Relaxed point defects in TiZrN4Zn2 (Pc)

Each is one defect in a periodic cell, named by the atoms that it adds and removes. Nearby atoms may have rearranged, and its site needn't be the most stable one. Unless it was free, the lattice is the bulk crystal's, which may come from another functional.

Zr in place of one N atom (N31Ti8Zn16Zr9, charge +1), loosely relaxed in r2SCAN:
64
Lattice="-5.223 6.3957 -5.477 -5.223 -6.3957 -5.477 -5.2592 6.3957 5.486" pbc="T T T"
N -9.437 -0.723 -9.105
N -9.423 2.306 -8.972
Ti -10.359 0.756 -8.215
N -11.791 2.431 -7.205
N -9.432 0.747 -6.369
Zn -7.498 -2.296 -6.288
Zn -7.503 0.71 -6.327
Zn -12.796 4.112 -6.25
N -9.33 4.075 -6.323
Zn -7.47 3.504 -6.031
Zr -10.441 2.436 -5.397
Ti -5.153 5.596 -5.38
Ti -5.158 -0.759 -5.342
Ti -10.427 5.641 -5.331
N -6.508 -2.376 -4.506
N -6.473 0.773 -4.487
N -11.745 4.045 -4.483
N -11.741 7.14 -4.47
N -6.482 3.985 -4.417
N -6.468 7.208 -4.365
Zn -7.566 -0.75 -3.581
N -4.145 -0.774 -3.602
N -9.51 -0.71 -3.604
Zn -12.762 5.615 -3.578
Zn -7.512 5.599 -3.575
N -9.441 5.697 -3.597
N -9.436 2.339 -3.511
Zn -7.513 2.316 -3.529
N -4.164 2.303 -3.487
N -9.472 8.709 -3.474
Zr -5.343 -2.437 -2.684
Ti -10.376 0.839 -2.743
Ti -5.233 0.816 -2.69
Zr -5.144 4.012 -2.649
Zr -10.408 4.076 -2.624
Ti -10.415 7.17 -2.64
N -6.497 -0.762 -1.75
Zr -3.049 -0.765 -1.809
N -6.532 2.364 -1.753
N -11.728 2.438 -1.734
N -11.725 5.618 -1.739
N -6.442 5.615 -1.703
N -11.724 8.684 -1.74
Zn -7.507 7.209 -0.971
N -9.536 0.67 -0.912
Zn -7.579 0.724 -0.861
Zn -7.495 3.965 -0.904
N -9.433 7.082 -0.86
N -4.12 0.767 -0.836
N -9.403 4.086 -0.751
N -9.505 10.506 -0.78
N -4.193 4.077 -0.749
Zn -2.283 1.323 -0.487
Ti -5.052 5.664 -0.019
Zr -5.242 2.303 0.07
Zr -10.295 2.385 0.064
Zr -10.303 8.725 0.098
N -6.564 3.937 0.994
N -6.482 7.229 0.972
Zn -7.559 5.613 1.166
Zn -7.546 2.334 1.944
Zn -2.341 2.4 1.973
Zn -7.508 8.782 1.95
Zr -5.23 3.986 2.762

Zr in place of one N atom (N31Ti8Zn16Zr9, charge +3), loosely relaxed in r2SCAN:
64
Lattice="-5.223 6.3957 -5.477 -5.223 -6.3957 -5.477 -5.2592 6.3957 5.486" pbc="T T T"
N -9.438 -0.723 -9.114
Ti -10.347 0.781 -8.166
N -11.723 2.397 -7.217
N -9.407 0.717 -6.406
N -9.257 4.118 -6.355
Zn -7.508 -2.227 -6.254
Zn -7.48 0.738 -6.287
Zn -12.772 4.08 -6.242
Zn -7.406 3.535 -6.099
Zr -10.385 2.425 -5.424
Ti -5.139 5.548 -5.372
Ti -10.465 5.649 -5.327
N -6.497 -2.372 -4.491
N -11.728 4.032 -4.469
N -6.525 7.179 -4.5
N -6.429 0.773 -4.442
N -6.453 3.971 -4.426
N -11.762 7.129 -4.449
Zn -7.563 -0.763 -3.57
N -9.502 -0.73 -3.624
Zn -7.519 2.38 -3.553
Zn -12.765 5.622 -3.556
Zn -7.512 5.606 -3.614
N -9.455 5.666 -3.627
N -4.222 -4.104 -3.514
N -9.432 2.334 -3.523
N -4.185 2.27 -3.475
N -4.072 -0.737 -3.445
Ti -10.37 0.822 -2.76
Zr -5.31 -2.394 -2.704
Ti -5.337 0.872 -2.721
Zr -10.422 4.031 -2.669
Zr -5.132 4.04 -2.658
Ti -10.354 7.195 -2.667
N -11.758 2.334 -1.763
N -6.554 2.331 -1.758
N -11.685 8.643 -1.751
N -6.51 -0.784 -1.734
Zr -2.994 -0.625 -1.688
N -11.68 5.598 -1.663
N -6.445 5.594 -1.73
N -9.551 0.631 -0.934
Zn -7.612 0.68 -0.85
N -4.227 0.8 -0.854
Zn -7.522 4.011 -0.918
N -9.41 7.05 -0.869
Zn -7.476 7.177 -0.945
N -9.477 10.474 -0.783
N -4.188 4.042 -0.74
N -9.437 4.075 -0.739
Zn -2.52 1.652 -0.386
Ti -10.414 5.571 -0.026
Ti -5.055 5.642 -0.004
Zr -10.338 2.295 0.057
Zr -5.356 2.358 0.088
Zr -10.28 8.71 0.091
N -6.443 7.225 0.921
N -6.572 3.946 0.984
Zn -7.512 5.626 1.278
Zn -7.518 8.746 1.919
Zn -7.57 2.321 1.973
N -4.232 2.31 1.968
Zn -2.321 2.397 2.035
Zr -5.227 4.003 2.786

Zr in place of one N atom (N31Ti8Zn16Zr9, charge +5), loosely relaxed in r2SCAN:
64
Lattice="-5.223 6.3957 -5.477 -5.223 -6.3957 -5.477 -5.2592 6.3957 5.486" pbc="T T T"
N -9.281 -0.646 -9.009
N -9.348 2.234 -8.92
Ti -10.756 0.873 -8.219
Zr -7.958 0.426 -7.776
N -11.745 2.344 -7.299
Zn -7.405 3.824 -6.496
Zn -12.745 3.901 -6.484
N -9.434 0.751 -6.345
N -9.329 4.069 -6.259
Zn -7.456 -2.375 -6.229
Ti -10.222 5.524 -5.538
Zr -10.525 2.395 -5.425
Zr -5.126 2.371 -5.306
Zn -8.238 0.894 -4.814
N -11.706 4.022 -4.587
N -6.433 4.069 -4.553
Zn -12.894 5.58 -4.589
N -6.421 -2.417 -4.469
N -6.469 7.206 -4.461
N -6.375 0.799 -4.369
N -11.818 7.336 -4.099
N -9.326 -0.624 -3.671
Zn -7.505 5.596 -3.676
N -9.416 5.656 -3.667
N -4.165 -0.68 -3.63
N -9.356 2.322 -3.579
Zn -7.377 -0.973 -3.454
N -4.159 2.351 -3.504
Zn -7.478 2.783 -3.366
Ti -10.225 7.098 -2.781
Zr -5.021 -2.366 -2.72
Ti -5.062 0.765 -2.702
Zr -10.432 4.037 -2.664
Ti -10.358 0.864 -2.618
Zr -5.03 4.109 -2.632
N -11.669 2.382 -1.754
N -6.451 5.647 -1.773
N -6.41 -0.78 -1.666
N -6.49 2.469 -1.684
N -11.644 5.624 -1.663
Zn -7.527 0.86 -1.153
N -9.422 0.713 -0.898
N -4.213 0.751 -0.865
Zn -2.278 0.837 -0.852
N -9.498 7.166 -0.893
N -9.42 4.11 -0.778
Zn -7.505 4.098 -0.796
Zn -7.577 7.121 -0.797
N -4.172 4.107 -0.715
N -9.421 10.526 -0.747
Ti -10.521 11.965 -0.052
Ti -10.376 5.675 -0.001
Zr -10.296 2.386 0.076
Zr -5.218 2.362 0.083
Ti -5.212 5.6 0.057
N -6.442 4.17 0.993
N -6.476 7.221 0.991
Zn -2.336 2.447 1.821
Zn -7.495 5.749 1.944
Zn -7.503 8.795 1.94
N -4.24 2.355 2.016
Zn -7.472 2.791 1.988
Zr -5.022 4.172 2.757
N -6.414 5.67 3.775

Zr in place of one N atom (N31Ti8Zn16Zr9, charge +7), loosely relaxed in r2SCAN:
64
Lattice="-5.223 6.3957 -5.477 -5.223 -6.3957 -5.477 -5.2592 6.3957 5.486" pbc="T T T"
N -9.395 -0.714 -9.075
N -9.44 2.31 -8.956
Ti -10.318 0.824 -8.113
N -11.727 2.355 -7.231
N -9.415 0.75 -6.361
Zn -7.488 -2.242 -6.266
Zn -7.476 0.741 -6.309
Zn -12.824 4.095 -6.271
N -9.321 4.165 -6.323
Zn -7.608 3.33 -5.942
Zr -10.509 2.376 -5.432
Ti -10.654 5.626 -5.284
Ti -5.079 5.61 -5.232
N -6.486 7.138 -4.552
N -6.497 -2.366 -4.5
N -11.7 4.065 -4.508
N -6.457 4.061 -4.518
N -11.726 7.125 -4.487
N -6.427 0.773 -4.443
Zn -7.574 -0.763 -3.58
N -9.507 -0.713 -3.609
N -9.38 2.349 -3.569
Zn -7.523 5.623 -3.618
N -9.474 5.69 -3.63
N -4.208 2.277 -3.469
Zn -7.477 2.385 -3.528
Zn -12.748 5.633 -3.503
N -4.078 -0.738 -3.42
Ti -10.267 0.901 -2.803
Ti -5.339 0.876 -2.779
Zr -5.369 -2.399 -2.726
Ti -10.325 7.119 -2.655
Zr -10.364 4.035 -2.648
Zr -5.139 4.036 -2.62
N -6.509 2.331 -1.768
N -11.71 2.401 -1.765
N -6.518 -0.795 -1.718
Zr -3.04 -0.725 -1.682
N -11.664 5.636 -1.692
N -6.441 5.586 -1.709
N -11.712 8.775 -1.74
Zn -7.509 7.143 -1.004
N -9.576 0.633 -0.945
Zn -7.637 0.678 -0.908
N -4.169 0.697 -0.876
Zn -7.512 3.991 -0.933
N -9.427 7.065 -0.867
N -9.509 10.525 -0.783
N -4.179 4.031 -0.734
N -9.417 4.119 -0.724
Zn -2.46 1.593 -0.463
Ti -10.453 5.601 -0.028
Ti -5.033 5.605 0.024
Zr -10.303 2.317 0.063
Zr -5.332 2.348 0.068
Zr -10.273 8.774 0.074
N -6.528 3.964 1.015
Zn -7.622 5.607 1.113
N -6.462 7.213 1.072
N -4.192 2.288 1.942
Zn -2.282 2.341 1.974
Zn -7.561 2.37 1.993
Zn -7.547 8.744 1.986
Zr -5.088 3.898 2.743

Zr in place of one N atom (N31Ti8Zn16Zr9, charge -1), loosely relaxed in r2SCAN:
64
Lattice="-5.223 6.3957 -5.477 -5.223 -6.3957 -5.477 -5.2592 6.3957 5.486" pbc="T T T"
N -9.442 -0.723 -9.099
N -9.418 2.308 -8.971
Ti -10.362 0.785 -8.215
N -11.781 2.414 -7.21
N -9.43 0.736 -6.384
Zn -7.5 0.709 -6.351
Zn -7.499 -2.278 -6.32
N -9.276 4.033 -6.277
Zn -12.809 4.059 -6.259
Zn -7.432 3.517 -6.036
Zr -10.428 2.475 -5.436
Ti -10.449 5.633 -5.428
Ti -5.142 5.59 -5.373
Ti -5.18 -0.804 -5.257
N -6.51 -2.366 -4.524
N -6.487 0.761 -4.503
N -11.765 4.015 -4.491
N -11.78 7.157 -4.503
N -6.48 3.985 -4.398
N -6.47 7.207 -4.363
Zn -7.581 -0.76 -3.607
N -4.088 -0.752 -3.648
N -9.517 -0.716 -3.599
Zn -12.76 5.618 -3.619
Zn -7.512 5.603 -3.561
N -9.434 5.697 -3.603
N -9.431 2.34 -3.502
Zn -7.506 2.311 -3.526
N -4.16 2.316 -3.485
N -9.458 8.714 -3.476
Ti -10.383 0.852 -2.772
Zr -5.276 -2.346 -2.642
Ti -5.235 0.727 -2.629
Zr -5.143 3.99 -2.647
Zr -10.416 4.095 -2.642
Ti -10.377 7.139 -2.61
Zr -3.052 -0.743 -1.783
N -11.738 5.626 -1.795
N -6.57 -0.767 -1.745
N -11.737 2.441 -1.738
N -6.546 2.369 -1.745
N -6.453 5.61 -1.687
N -11.723 8.678 -1.749
Zn -7.507 7.205 -0.958
N -9.562 0.671 -0.909
Zn -7.504 3.976 -0.886
N -9.428 7.107 -0.887
Zn -7.611 0.757 -0.85
N -4.093 0.802 -0.817
N -9.415 4.071 -0.759
N -9.519 10.492 -0.772
N -4.194 4.091 -0.749
Zn -2.292 1.367 -0.463
Ti -5.065 5.669 -0.031
Zr -5.258 2.277 0.072
Zr -10.31 2.397 0.073
Zr -10.312 8.687 0.128
N -6.561 3.931 0.998
N -6.463 7.224 0.981
Zn -7.517 5.61 1.212
Zn -7.544 2.324 1.944
Zn -7.51 8.768 1.943
Zn -2.318 2.441 1.983
Zr -5.23 3.964 2.76

Zr in place of one N atom (N31Ti8Zn16Zr9, charge -3), loosely relaxed in r2SCAN:
64
Lattice="-5.223 6.3957 -5.477 -5.223 -6.3957 -5.477 -5.2592 6.3957 5.486" pbc="T T T"
N -9.441 -0.715 -9.095
Ti -10.376 0.742 -8.222
N -11.806 2.463 -7.219
N -9.411 0.746 -6.383
Zn -7.498 -2.274 -6.317
Zn -7.484 0.711 -6.348
N -9.267 4.023 -6.281
Zn -12.818 4.054 -6.249
Zn -7.386 3.59 -6.021
Zr -10.42 2.457 -5.437
Ti -10.444 5.638 -5.434
Ti -5.207 5.572 -5.393
Ti -5.146 -0.801 -5.271
N -6.506 -2.373 -4.519
N -6.482 0.752 -4.499
N -11.767 4.023 -4.488
N -11.774 7.155 -4.478
N -6.481 7.215 -4.351
N -6.499 3.899 -4.319
N -4.057 -0.752 -3.665
Zn -7.573 -0.77 -3.603
N -9.509 -0.732 -3.609
Zn -12.765 5.607 -3.601
Zn -7.518 5.587 -3.608
N -9.435 5.699 -3.601
N -4.196 -4.079 -3.505
Zn -7.532 2.275 -3.485
N -4.134 2.329 -3.511
N -9.455 2.37 -3.52
N -9.474 8.719 -3.458
Ti -10.375 0.817 -2.731
Zr -5.143 4.002 -2.666
Zr -10.422 4.08 -2.658
Ti -10.391 7.161 -2.656
Zr -5.271 -2.34 -2.637
Ti -5.227 0.728 -2.626
Zr -3.043 -0.753 -1.781
N -11.747 5.616 -1.783
N -11.747 8.671 -1.753
N -6.578 -0.759 -1.739
N -6.554 2.336 -1.718
N -11.741 2.46 -1.74
N -6.452 5.617 -1.712
Zn -7.519 7.218 -0.979
N -9.566 0.675 -0.911
Zn -7.495 4.005 -0.874
N -9.442 7.1 -0.895
Zn -7.615 0.753 -0.824
N -4.09 0.81 -0.821
N -9.409 4.064 -0.77
N -9.533 10.484 -0.776
N -4.19 4.084 -0.737
Zn -2.277 1.352 -0.48
Ti -5.049 5.693 -0.034
Zr -5.248 2.313 0.059
Zr -10.31 2.409 0.083
Zr -10.323 8.675 0.129
N -6.451 7.246 0.844
N -6.572 3.914 0.97
Zn -7.398 5.648 1.338
Zn -7.554 2.325 1.937
Zn -7.486 8.719 1.934
Zn -2.334 2.444 1.982
Zr -5.31 3.994 2.795

Zr in place of one N atom (N31Ti8Zn16Zr9, charge +2, atomic moments summing to 0.8 μB), loosely relaxed in r2SCAN:
64
Lattice="-5.223 6.3957 -5.477 -5.223 -6.3957 -5.477 -5.2592 6.3957 5.486" pbc="T T T"
N -9.43 -0.724 -9.101
N -9.426 2.308 -8.96
Ti -10.34 0.761 -8.205
N -11.778 2.423 -7.198
N -9.443 0.74 -6.364
N -9.297 4.111 -6.356
Zn -7.501 -2.296 -6.279
Zn -7.51 0.725 -6.321
Zn -12.791 4.114 -6.24
Zn -7.441 3.539 -6.055
Ti -5.183 -0.758 -5.372
Zr -10.425 2.432 -5.4
Ti -5.143 5.587 -5.373
Ti -10.448 5.645 -5.309
N -6.513 -2.378 -4.496
N -6.48 0.781 -4.487
N -11.727 4.042 -4.481
N -11.74 7.148 -4.468
N -6.468 3.991 -4.423
N -6.458 7.196 -4.38
N -4.165 -0.793 -3.611
N -9.513 -0.709 -3.599
Zn -7.574 -0.739 -3.579
Zn -12.757 5.622 -3.563
Zn -7.511 5.6 -3.575
N -9.443 5.691 -3.593
N -9.434 2.341 -3.518
Zn -7.51 2.329 -3.539
N -4.17 2.289 -3.476
N -9.469 8.703 -3.469
Zr -5.381 -2.437 -2.692
Ti -10.36 0.845 -2.737
Ti -5.253 0.817 -2.704
Zr -5.141 4.015 -2.643
Zr -10.411 4.07 -2.617
Ti -10.411 7.172 -2.634
Zr -3.046 -0.736 -1.855
N -6.504 -0.765 -1.757
N -6.53 2.359 -1.755
N -11.724 2.43 -1.726
N -11.725 5.617 -1.725
N -6.451 5.606 -1.696
N -11.714 8.682 -1.739
Zn -7.504 7.211 -0.988
N -9.529 0.663 -0.91
Zn -7.577 0.722 -0.864
Zn -7.499 3.945 -0.924
N -4.107 0.75 -0.835
N -9.429 7.068 -0.85
N -9.494 10.501 -0.771
N -9.404 4.085 -0.743
N -4.196 4.07 -0.737
Zn -2.299 1.361 -0.462
Ti -5.061 5.646 -0.002
Zr -5.242 2.301 0.064
Zr -10.281 2.37 0.065
Zr -10.299 8.728 0.098
N -6.562 3.962 1.013
N -6.488 7.22 1.006
Zn -7.626 5.61 1.051
Zn -7.547 2.35 1.953
Zn -2.34 2.378 1.98
Zn -7.511 8.768 1.963
Zr -5.212 3.978 2.766

Zr in place of one N atom (N31Ti8Zn16Zr9, charge +4, atomic moments summing to 0.8 μB), loosely relaxed in r2SCAN:
64
Lattice="-5.223 6.3957 -5.477 -5.223 -6.3957 -5.477 -5.2592 6.3957 5.486" pbc="T T T"
N -9.426 -0.714 -9.097
N -9.435 2.303 -8.974
Ti -10.333 0.786 -8.17
N -11.73 2.396 -7.204
N -9.419 0.723 -6.388
N -9.269 4.15 -6.362
Zn -7.509 -2.242 -6.256
Zn -7.488 0.739 -6.293
Zn -12.779 4.088 -6.243
Zn -7.429 3.512 -6.082
Zr -10.395 2.414 -5.431
Ti -10.511 5.646 -5.289
Ti -5.117 5.567 -5.344
N -6.509 -2.374 -4.495
N -11.722 4.032 -4.473
N -11.747 7.131 -4.456
N -6.492 7.184 -4.483
N -6.439 0.771 -4.438
N -6.446 3.989 -4.445
Zn -7.585 -0.768 -3.569
N -9.52 -0.72 -3.614
Zn -7.514 2.402 -3.553
Zn -7.509 5.615 -3.61
N -9.455 5.674 -3.634
N -4.094 -0.735 -3.455
N -9.422 2.333 -3.525
N -4.192 2.257 -3.465
Zn -12.759 5.62 -3.546
Ti -10.355 0.85 -2.758
Zr -5.351 -2.401 -2.717
Ti -5.393 0.886 -2.74
Zr -10.413 4.036 -2.668
Zr -5.119 4.038 -2.655
Ti -10.354 7.188 -2.659
N -11.738 2.348 -1.756
N -6.54 2.327 -1.761
N -6.515 -0.78 -1.745
Zr -3.018 -0.647 -1.727
N -11.686 5.604 -1.667
N -6.444 5.589 -1.727
N -11.682 8.656 -1.746
Zn -7.479 7.175 -0.952
N -9.551 0.635 -0.93
Zn -7.611 0.685 -0.853
N -4.193 0.758 -0.857
Zn -7.513 3.996 -0.936
N -9.416 7.045 -0.872
N -9.482 10.486 -0.777
N -4.192 4.046 -0.741
N -9.426 4.091 -0.739
Zn -2.478 1.598 -0.404
Ti -10.428 5.57 -0.029
Ti -5.056 5.635 0.003
Zr -10.32 2.314 0.066
Zr -5.327 2.349 0.084
Zr -10.267 8.72 0.092
N -6.549 3.947 0.986
N -6.458 7.213 0.967
Zn -7.57 5.605 1.186
Zn -7.525 8.741 1.94
Zn -7.559 2.337 1.976
N -4.228 2.304 1.967
Zn -2.316 2.376 2.029
Zr -5.188 3.988 2.782

Zr in place of one N atom (N31Ti8Zn16Zr9, charge +6, atomic moments summing to 0.5 μB), loosely relaxed in r2SCAN:
64
Lattice="-5.223 6.3957 -5.477 -5.223 -6.3957 -5.477 -5.2592 6.3957 5.486" pbc="T T T"
N -9.276 -0.659 -9.031
N -9.348 2.226 -8.911
Ti -10.76 0.874 -8.207
Zr -7.959 0.421 -7.8
N -11.744 2.338 -7.293
Zn -12.745 3.891 -6.488
N -9.428 0.746 -6.351
N -9.348 4.054 -6.262
Zn -7.452 4.123 -6.282
Zn -7.457 -2.36 -6.234
Ti -10.235 5.518 -5.533
Zr -10.524 2.39 -5.422
Zr -5.115 2.365 -5.289
Zn -8.235 0.882 -4.822
N -11.693 4.021 -4.588
Zn -12.879 5.568 -4.599
N -6.428 -2.421 -4.468
N -6.424 4.061 -4.514
N -6.376 0.802 -4.368
N -6.469 7.201 -4.448
N -11.822 7.342 -4.059
N -9.329 -0.632 -3.667
N -9.407 5.653 -3.672
N -4.167 -0.686 -3.629
N -9.354 2.307 -3.573
Zn -7.494 5.604 -3.625
Zn -7.381 -0.977 -3.454
N -4.152 2.344 -3.501
Zn -7.472 2.755 -3.356
N -9.465 8.751 -3.45
Ti -10.206 7.092 -2.774
Zr -5.023 -2.367 -2.729
Ti -5.062 0.751 -2.698
Zr -10.426 4.044 -2.663
Ti -10.367 0.875 -2.642
Zr -5.032 4.096 -2.64
N -11.667 2.372 -1.756
N -6.44 5.654 -1.752
N -6.409 -0.782 -1.662
N -6.476 2.466 -1.67
N -11.646 5.617 -1.664
Zn -7.535 0.86 -1.188
N -9.424 0.711 -0.891
N -4.203 0.733 -0.865
N -9.498 7.161 -0.887
Zn -2.269 0.832 -0.846
N -9.42 4.099 -0.771
Zn -7.505 4.109 -0.828
Zn -7.581 7.128 -0.776
N -4.169 4.109 -0.717
N -9.417 10.519 -0.748
Ti -5.214 5.607 0.033
Ti -10.38 5.67 0
Ti -10.435 11.985 -0.037
Zr -10.347 2.388 0.065
Zr -5.161 2.362 0.075
N -6.442 4.164 0.999
N -6.466 7.216 1.009
Zn -7.578 2.738 1.649
Zn -2.339 2.443 1.83
Zn -7.5 5.736 1.937
Zn -7.501 8.796 1.945
Zr -5.029 4.182 2.745
N -6.427 5.633 3.783

Zr in place of one N atom (N31Ti8Zn16Zr9, charge -2, atomic moments summing to 0.8 μB), loosely relaxed in r2SCAN:
64
Lattice="-5.223 6.3957 -5.477 -5.223 -6.3957 -5.477 -5.2592 6.3957 5.486" pbc="T T T"
N -9.443 -0.719 -9.09
Ti -10.37 0.755 -8.221
N -11.794 2.443 -7.211
N -9.42 0.74 -6.381
Zn -7.498 -2.273 -6.318
Zn -7.493 0.709 -6.349
N -9.275 4.029 -6.273
Zn -12.817 4.058 -6.255
Zn -7.42 3.537 -6.026
Zr -10.427 2.463 -5.435
Ti -10.449 5.634 -5.434
Ti -5.193 5.584 -5.392
Ti -5.162 -0.804 -5.266
N -6.507 -2.369 -4.52
N -6.485 0.756 -4.499
N -11.768 4.021 -4.489
N -11.776 7.156 -4.491
N -6.487 3.936 -4.361
N -6.475 7.219 -4.356
N -4.071 -0.749 -3.657
Zn -7.575 -0.765 -3.602
N -9.512 -0.726 -3.607
Zn -12.767 5.614 -3.609
Zn -7.512 5.593 -3.589
N -9.431 5.696 -3.603
N -4.195 -4.078 -3.498
Zn -7.518 2.296 -3.505
N -4.146 2.318 -3.495
N -9.445 2.359 -3.512
N -9.467 8.714 -3.472
Ti -10.373 0.832 -2.741
Zr -5.139 3.999 -2.655
Zr -10.419 4.084 -2.654
Zr -5.266 -2.344 -2.642
Ti -5.23 0.727 -2.628
Ti -10.381 7.141 -2.63
Zr -3.057 -0.74 -1.777
N -11.74 5.622 -1.79
N -11.735 8.676 -1.751
N -6.569 -0.763 -1.742
N -11.743 2.449 -1.742
N -6.549 2.354 -1.733
N -6.455 5.614 -1.705
Zn -7.511 7.211 -0.96
N -9.556 0.686 -0.916
Zn -7.5 3.992 -0.879
N -9.435 7.104 -0.892
Zn -7.61 0.756 -0.835
N -4.093 0.808 -0.814
N -9.413 4.07 -0.766
N -9.529 10.481 -0.78
N -4.192 4.088 -0.744
Zn -2.289 1.371 -0.465
Ti -5.06 5.682 -0.033
Zr -5.256 2.295 0.062
Zr -10.305 2.404 0.078
Zr -10.317 8.682 0.129
N -6.457 7.234 0.905
N -6.564 3.92 0.981
Zn -7.454 5.623 1.284
Zn -7.548 2.322 1.941
Zn -7.498 8.747 1.93
Zn -2.326 2.445 1.989
Zr -5.256 3.971 2.774

Zr in place of one Zn atom (N32Ti8Zn15Zr9, charge +2), loosely relaxed in r2SCAN:
64
Lattice="-5.223 6.3957 -5.477 -5.223 -6.3957 -5.477 -5.2592 6.3957 5.486" pbc="T T T"
N -9.428 -0.706 -9.108
Ti -10.345 0.799 -8.202
N -11.761 2.381 -7.21
N -9.445 0.734 -6.374
Zn -7.514 -2.38 -6.28
Zn -7.505 0.799 -6.339
Zn -7.508 3.995 -6.264
N -9.441 4.087 -6.267
Zn -12.762 4.048 -6.228
Ti -10.344 5.616 -5.48
Zr -5.184 -4.019 -5.409
Zr -5.188 2.349 -5.416
Zr -10.424 2.386 -5.415
N -6.556 -2.409 -4.485
N -6.509 0.815 -4.452
N -11.759 3.997 -4.457
N -6.501 4.038 -4.482
N -6.462 7.162 -4.459
N -11.721 7.194 -4.437
Zn -7.525 -0.759 -3.617
N -9.454 -0.702 -3.63
N -4.355 -0.716 -3.63
Zn -12.743 5.632 -3.582
Zn -7.519 5.623 -3.589
N -9.461 5.686 -3.626
N -4.209 -4.068 -3.495
N -9.44 2.321 -3.507
N -4.217 2.279 -3.486
Zn -7.522 2.398 -3.542
Zr -5.308 -2.375 -2.68
Ti -10.285 0.791 -2.671
Ti -5.237 0.789 -2.727
Zr -10.431 4.027 -2.683
Zr -5.191 4.026 -2.676
Ti -10.376 7.145 -2.73
N -6.511 -0.78 -1.691
N -11.746 2.38 -1.728
N -6.531 2.391 -1.728
N -11.728 5.619 -1.705
N -6.463 5.608 -1.7
N -11.743 8.809 -1.724
N -9.48 0.706 -0.875
N -4.231 0.705 -0.897
Zn -7.527 4.018 -0.856
N -9.477 7.092 -0.873
Zn -7.54 7.176 -0.948
Zn -7.538 0.763 -0.819
Zn -2.287 0.812 -0.81
N -4.216 4.068 -0.761
N -9.453 4.103 -0.748
N -9.46 10.488 -0.735
Ti -10.441 5.614 -0.032
Ti -5.07 5.626 -0.031
Zr -5.196 2.319 0.063
Ti -10.377 12.008 0.114
N -6.56 4.043 1.031
N -6.519 7.176 1.019
Zn -2.297 2.339 1.919
Zr -7.558 5.64 1.893
Zn -7.538 2.338 1.993
N -4.215 2.295 1.968
Zn -7.551 8.83 1.982
Zr -5.086 3.996 2.826
N -6.549 5.619 3.694

Ti in place of one N atom (N31Ti9Zn16Zr8, charge +1), loosely relaxed in r2SCAN:
64
Lattice="-5.223 6.3957 -5.477 -5.223 -6.3957 -5.477 -5.2592 6.3957 5.486" pbc="T T T"
N -9.439 -0.72 -9.11
N -9.422 2.316 -8.962
Ti -10.361 0.77 -8.215
N -11.781 2.418 -7.214
N -9.428 0.746 -6.369
Zn -7.487 -2.319 -6.29
Zn -7.494 0.718 -6.325
Zn -12.815 4.09 -6.268
N -9.344 4.127 -6.305
Zn -7.408 3.672 -6.138
Zr -10.412 2.413 -5.41
Ti -5.168 5.601 -5.356
Ti -5.108 -0.778 -5.298
Ti -10.485 5.644 -5.285
N -6.5 -2.378 -4.513
N -6.468 0.777 -4.49
N -11.728 4.056 -4.504
N -11.74 7.138 -4.517
N -6.484 3.99 -4.429
N -6.461 7.213 -4.359
N -4.117 -0.769 -3.576
N -9.531 -0.706 -3.608
Zn -7.582 -0.745 -3.614
Zn -7.509 2.35 -3.553
Zn -12.767 5.627 -3.575
Zn -7.52 5.603 -3.56
N -9.454 5.695 -3.599
N -9.433 2.342 -3.506
N -4.172 2.299 -3.484
N -9.47 8.712 -3.48
Zr -5.365 -2.41 -2.667
Ti -5.255 0.804 -2.682
Ti -10.388 0.863 -2.75
Zr -5.152 4.01 -2.648
Zr -10.416 4.082 -2.61
Ti -10.404 7.178 -2.597
N -6.544 -0.766 -1.777
Ti -3.226 -0.781 -1.777
N -6.523 2.366 -1.767
N -11.735 5.621 -1.759
N -11.724 8.679 -1.755
N -11.728 2.434 -1.741
N -6.442 5.612 -1.707
N -9.562 0.666 -0.918
Zn -7.6 0.744 -0.898
Zn -7.497 4.004 -0.863
N -9.435 7.101 -0.87
Zn -7.504 7.187 -0.923
N -4.146 0.698 -0.84
N -4.184 4.076 -0.757
N -9.527 10.513 -0.777
N -9.411 4.082 -0.743
Zn -2.18 1.09 -0.612
Ti -5.063 5.656 -0.026
Zr -5.21 2.318 0.06
Zr -10.318 2.389 0.078
Zr -10.33 8.723 0.107
N -6.476 7.244 0.945
N -6.529 3.924 0.952
Zn -7.427 5.608 1.468
Zn -7.543 2.342 1.922
Zn -7.516 8.777 1.945
Zn -2.334 2.37 1.952
Zr -5.231 3.981 2.759
